Relaxed surfaces of Ru4SiP (Pmn21)

Miller indices refer to the conventional cell with roughly a = 3.9 Å, b = 5.9 Å, c = 6.9 Å. A slab's termination, or an adsorbate's site, needn't be the most stable one. Unless it was free, the lattice is the bulk crystal's, which may come from another functional.

A (100) slab (4 P, 16 Ru and 4 Si atoms), relaxed in RPBE:
24
Lattice="6.0068 0 0 0 6.9843 0 0 0 20.2899" pbc="T T F"
Si 3.102 4.135 7.108
Ru 2.127 6.363 7.209
P 5.81 6.402 7.168
Ru 4.368 1.172 7.308
Ru 5.516 4.096 7.255
Ru 1.673 2.228 7.402
Si 2.855 0.77 9.115
P 0.141 2.811 9.125
Ru 0.45 0.486 9.19
Ru 3.783 3.033 9.158
Ru 1.569 4.657 9.21
Ru 4.328 5.804 9.165
Ru 4.438 1.165 11.08
Ru 1.679 2.312 11.124
Ru 5.557 3.978 11.099
Ru 2.223 6.525 11.132
Si 3.152 4.262 11.175
P 5.866 6.303 11.165
Ru 4.334 5.72 12.888
Ru 0.49 0.604 13.035
Ru 1.639 4.664 12.982
P 0.197 2.91 13.122
Ru 3.88 2.871 13.081
Si 2.905 0.643 13.182

A (100) slab with N added as an adsorbate (1 N, 4 P, 16 Ru and 4 Si atoms), relaxed in RPBE with the first 12 atoms held:
25
Lattice="6.0068 0 0 0 6.9843 0 0 0 20.2899" pbc="T T F"
Si 3.102 4.135 5.858
P 5.81 6.402 5.918
Ru 5.516 4.096 6.005
Ru 2.127 6.363 5.959
Ru 4.368 1.172 6.058
Ru 1.673 2.228 6.152
Ru 0.45 0.486 7.94
Si 2.855 0.77 7.865
P 0.141 2.811 7.875
Ru 3.783 3.033 7.908
Ru 4.328 5.804 7.915
Ru 1.569 4.657 7.96
Ru 4.43 1.172 9.849
Ru 1.684 2.284 9.824
Ru 5.552 4.013 9.87
Si 3.151 4.263 9.901
P 5.873 6.308 9.898
Ru 2.227 6.519 9.869
Ru 4.182 5.712 11.72
Ru 0.498 0.562 11.773
P 0.31 2.86 11.812
Ru 1.67 4.717 11.814
Si 2.897 0.813 11.879
Ru 4.02 2.982 11.974
N 3.188 4.405 12.934

A (100) slab with N added as an adsorbate (1 N, 4 P, 16 Ru and 4 Si atoms), relaxed in RPBE with the first 12 atoms held:
25
Lattice="6.0068 0 0 0 6.9843 0 0 0 20.2899" pbc="T T F"
Si 3.102 4.135 5.858
P 5.81 6.402 5.918
Ru 5.516 4.096 6.005
Ru 2.127 6.363 5.959
Ru 4.368 1.172 6.058
Ru 1.673 2.228 6.152
Ru 0.45 0.486 7.94
Si 2.855 0.77 7.865
P 0.141 2.811 7.875
Ru 3.783 3.033 7.908
Ru 4.328 5.804 7.915
Ru 1.569 4.657 7.96
Ru 4.431 1.187 9.834
P 5.808 6.293 9.829
Ru 1.707 2.242 9.891
Ru 5.577 3.981 9.872
Ru 2.189 6.433 9.858
Si 3.16 4.227 9.971
Ru 0.488 0.401 11.819
Si 2.905 0.704 11.832
P 0.215 2.745 11.794
Ru 4.269 5.697 11.771
Ru 3.883 2.899 11.86
Ru 1.485 4.702 11.921
N 5.984 5.598 12.631

A (100) slab with O added as an adsorbate (1 O, 4 P, 16 Ru and 4 Si atoms), relaxed in RPBE with the first 12 atoms held:
25
Lattice="6.0068 0 0 0 6.9843 0 0 0 20.2899" pbc="T T F"
Si 3.102 4.135 5.858
P 5.81 6.402 5.918
Ru 5.516 4.096 6.005
Ru 2.127 6.363 5.959
Ru 4.368 1.172 6.058
Ru 1.673 2.228 6.152
Ru 0.45 0.486 7.94
Si 2.855 0.77 7.865
P 0.141 2.811 7.875
Ru 3.783 3.033 7.908
Ru 4.328 5.804 7.915
Ru 1.569 4.657 7.96
Ru 1.675 2.295 9.82
Ru 4.458 1.171 9.868
Ru 5.546 4.024 9.866
Si 3.148 4.271 9.885
P 5.881 6.318 9.929
Ru 2.213 6.531 9.877
Ru 4.176 5.802 11.672
Ru 0.525 0.6 11.802
P 0.26 2.877 11.808
Ru 1.698 4.66 11.756
Si 2.914 0.87 11.857
Ru 3.953 3.035 11.923
O 3.268 4.555 13.058

A (100) slab with O added as an adsorbate (1 O, 4 P, 16 Ru and 4 Si atoms), relaxed in RPBE with the first 12 atoms held:
25
Lattice="6.0068 0 0 0 6.9843 0 0 0 20.2899" pbc="T T F"
Si 3.102 4.135 5.858
P 5.81 6.402 5.918
Ru 5.516 4.096 6.005
Ru 2.127 6.363 5.959
Ru 4.368 1.172 6.058
Ru 1.673 2.228 6.152
Ru 0.45 0.486 7.94
Si 2.855 0.77 7.865
P 0.141 2.811 7.875
Ru 3.783 3.033 7.908
Ru 4.328 5.804 7.915
Ru 1.569 4.657 7.96
Ru 4.411 1.171 9.803
Ru 1.65 2.308 9.879
Ru 5.574 3.991 9.859
Si 3.133 4.223 9.929
P 5.843 6.298 9.898
Ru 2.22 6.54 9.913
Ru 4.254 5.606 11.584
Ru 0.351 0.633 11.758
Ru 3.898 2.761 11.826
Ru 1.668 4.708 11.798
P 0.201 2.931 11.898
Si 2.762 0.613 12.074
O 2.824 6.149 13.039
